Relaxed surfaces of Sr3Ni4 (P31m)

Miller indices refer to the conventional cell with roughly a = 7.0 Å, c = 8.6 Å. A slab's termination, or an adsorbate's site, needn't be the most stable one. Unless it was free, the lattice is the bulk crystal's, which may come from another functional.

A (0001) slab (16 Ni and 12 Sr atoms, net moment 3.6 μB), relaxed in RPBE with the first 6 atoms held:
28
Lattice="7.0078 0 0 -3.5039 6.0689 0 0 0 28.8124" pbc="T T F"
Sr 0 0 12.344
Sr 3.504 2.023 12.578
Sr 0 4.046 12.578
Sr 4.692 0 16.235
Sr 1.158 2.005 16.235
Sr -2.346 4.064 16.235
Sr 4.686 0 7.662
Sr 1.161 2.011 7.662
Sr -2.343 4.058 7.662
Ni 3.504 2.023 9.647
Ni 0 4.046 9.647
Ni 2.243 0 10.112
Ni -1.122 1.943 10.112
Ni 2.382 4.126 10.112
Ni 4.586 0 10.486
Ni 1.211 2.098 10.486
Ni -2.293 3.971 10.486
Ni 3.504 2.023 18.263
Ni 0 4.046 18.263
Ni 2.246 0 18.731
Ni -1.123 1.945 18.731
Ni 2.381 4.124 18.731
Ni 4.582 0 19.098
Ni 1.213 2.1 19.098
Ni -2.291 3.969 19.098
Sr 0 0 20.884
Sr 3.504 2.023 21.151
Sr 0 4.046 21.151

A (0001) slab (16 Ni and 12 Sr atoms, net moment 3.6 μB), relaxed in RPBE with the first 14 atoms held:
28
Lattice="7.0078 0 0 -3.5039 6.0689 0 0 0 28.8124" pbc="T T F"
Sr 4.686 0 6.412
Sr 1.161 2.011 6.412
Sr -2.343 4.058 6.412
Ni 3.504 2.023 8.397
Ni 0 4.046 8.397
Ni 2.243 0 8.862
Ni -1.122 1.943 8.862
Ni 2.382 4.126 8.862
Ni 4.586 0 9.236
Ni 1.211 2.098 9.236
Ni -2.293 3.971 9.236
Sr 0 0 11.094
Sr 3.504 2.023 11.328
Sr 0 4.046 11.328
Sr 4.682 0 15.18
Sr 1.163 2.014 15.18
Sr -2.341 4.054 15.18
Ni 3.504 2.023 17.205
Ni 0 4.046 17.205
Ni 2.243 0 17.667
Ni -1.122 1.943 17.667
Ni 2.382 4.126 17.667
Ni 4.579 0 18.041
Ni 1.214 2.103 18.041
Ni -2.29 3.966 18.041
Sr 0 0 19.821
Sr 3.504 2.023 20.093
Sr 0 4.046 20.093

A (0001) slab with H added as an adsorbate (1 H, 16 Ni and 12 Sr atoms, net moment 2.8 μB), relaxed in RPBE with the first 14 atoms held:
29
Lattice="7.0078 0 0 -3.5039 6.0689 0 0 0 28.8124" pbc="T T F"
Sr 3.504 2.023 6.412
Sr 0 4.046 6.412
Sr 0 0 6.679
Ni 4.582 0 8.465
Ni 1.213 2.1 8.465
Ni -2.291 3.969 8.465
Ni 2.246 0 8.832
Ni -1.123 1.945 8.832
Ni 2.381 4.124 8.832
Ni 3.504 2.023 9.3
Ni 0 4.046 9.3
Sr 4.692 0 11.328
Sr 1.158 2.005 11.328
Sr -2.346 4.064 11.328
Sr 3.482 1.986 15.192
Sr -0.022 4.009 15.192
Sr 3.482 6.031 15.413
Ni 1.179 2.042 17.28
Ni 4.683 3.948 17.281
Ni 1.078 6.029 17.281
Ni 5.849 1.927 17.609
Ni 2.346 4.063 17.608
Ni -1.256 6.029 17.609
Ni 3.481 1.983 18.13
Ni -0.023 4.006 18.13
Sr 1.093 1.892 20.099
Sr 4.597 4.094 20.1
Sr 1.247 6.028 20.1
H 3.48 6.028 21.091

A (0001) slab with H added as an adsorbate (1 H, 16 Ni and 12 Sr atoms, net moment 3.3 μB), relaxed in RPBE with the first 14 atoms held:
29
Lattice="7.0078 0 0 -3.5039 6.0689 0 0 0 28.8124" pbc="T T F"
Sr 4.686 0 6.412
Sr 1.161 2.011 6.412
Sr -2.343 4.058 6.412
Ni 3.504 2.023 8.397
Ni 0 4.046 8.397
Ni 2.243 0 8.862
Ni -1.122 1.943 8.862
Ni 2.382 4.126 8.862
Ni 4.586 0 9.236
Ni 1.211 2.098 9.236
Ni -2.293 3.971 9.236
Sr 0 0 11.094
Sr 3.504 2.023 11.328
Sr 0 4.046 11.328
Sr 4.686 0 15.198
Sr 1.166 2.016 15.184
Sr -2.338 4.053 15.184
Ni 3.514 2.028 17.233
Ni 0.011 4.041 17.233
Ni 2.25 0 17.552
Ni -1.118 1.949 17.71
Ni 2.386 4.12 17.71
Ni 1.222 2.095 18.036
Ni -2.282 3.974 18.036
Ni 4.599 0 18.054
Sr 0.125 0 19.879
Sr 3.447 1.92 20.141
Sr -0.057 4.149 20.141
H 2.288 0 21.208

A (0001) slab with CO added as an adsorbate (1 C, 16 Ni, 1 O and 12 Sr atoms, net moment 4.9 μB), relaxed in RPBE with the first 14 atoms held:
30
Lattice="7.0078 0 0 -3.5039 6.0689 0 0 0 28.8124" pbc="T T F"
Sr 3.504 2.023 6.412
Sr 0 4.046 6.412
Sr 0 0 6.679
Ni 4.582 0 8.465
Ni 1.213 2.1 8.465
Ni -2.291 3.969 8.465
Ni 2.246 0 8.832
Ni -1.123 1.945 8.832
Ni 2.381 4.124 8.832
Ni 3.504 2.023 9.3
Ni 0 4.046 9.3
Sr 4.692 0 11.328
Sr 1.158 2.005 11.328
Sr -2.346 4.064 11.328
Sr 3.502 2.025 15.195
Sr 0.002 4.045 15.195
Sr 0.004 0.006 15.408
Ni 4.604 0.003 17.273
Ni 1.203 2.084 17.299
Ni -2.3 3.989 17.273
Ni 2.272 0.002 17.606
Ni -1.135 1.969 17.606
Ni 2.372 4.108 17.607
Ni 3.504 2.027 18.144
Ni 0.004 4.048 18.144
Sr 4.631 4.111 20.11
Sr 1.245 6.066 20.11
Sr 1.134 1.965 20.17
C 0.059 0.102 21.609
O 2.963 5.132 21.978

A (0001) slab with CO added as an adsorbate (1 C, 16 Ni, 1 O and 12 Sr atoms, net moment 1.6 μB), relaxed in RPBE with the first 14 atoms held:
30
Lattice="7.0078 0 0 -3.5039 6.0689 0 0 0 28.8124" pbc="T T F"
Sr 3.504 2.023 6.412
Sr 0 4.046 6.412
Sr 0 0 6.679
Ni 4.582 0 8.465
Ni 1.213 2.1 8.465
Ni -2.291 3.969 8.465
Ni 2.246 0 8.832
Ni -1.123 1.945 8.832
Ni 2.381 4.124 8.832
Ni 3.504 2.023 9.3
Ni 0 4.046 9.3
Sr 4.692 0 11.328
Sr 1.158 2.005 11.328
Sr -2.346 4.064 11.328
Sr 3.42 2.022 15.187
Sr -0.084 4.046 15.187
Sr 6.922 0 15.417
Ni 4.507 0 17.275
Ni 1.118 2.09 17.271
Ni 4.622 3.979 17.271
Ni 2.171 0 17.627
Ni 5.789 1.957 17.63
Ni 2.286 4.112 17.63
Ni 3.414 2.023 18.129
Ni -0.089 4.046 18.129
Sr 4.628 0 20.096
Sr 1.045 1.972 20.089
Sr 4.549 4.097 20.089
C 6.92 0 21.927
O 6.902 0 23.116

A (0001) slab with CO added as an adsorbate (1 C, 16 Ni, 1 O and 12 Sr atoms, net moment 4.9 μB), relaxed in RPBE with the first 14 atoms held:
30
Lattice="7.0078 0 0 -3.5039 6.0689 0 0 0 28.8124" pbc="T T F"
Sr 4.686 0 6.412
Sr 1.161 2.011 6.412
Sr -2.343 4.058 6.412
Ni 3.504 2.023 8.397
Ni 0 4.046 8.397
Ni 2.243 0 8.862
Ni -1.122 1.943 8.862
Ni 2.382 4.126 8.862
Ni 4.586 0 9.236
Ni 1.211 2.098 9.236
Ni -2.293 3.971 9.236
Sr 0 0 11.094
Sr 3.504 2.023 11.328
Sr 0 4.046 11.328
Sr 1.182 1.973 15.204
Sr -2.321 4.02 15.211
Sr 1.191 6.027 15.158
Ni 3.533 1.976 17.213
Ni 0.029 3.999 17.228
Ni -1.088 1.9 17.648
Ni 2.417 4.075 17.647
Ni -1.234 6.022 17.68
Ni 1.113 6.023 17.987
Ni 1.246 2.063 18.084
Ni -2.255 3.911 18.089
Sr 3.484 6.027 19.841
Sr 3.563 1.941 20.123
Sr 0.074 4.062 20.165
C 1.247 5.919 21.628
O 5.339 0.882 21.966
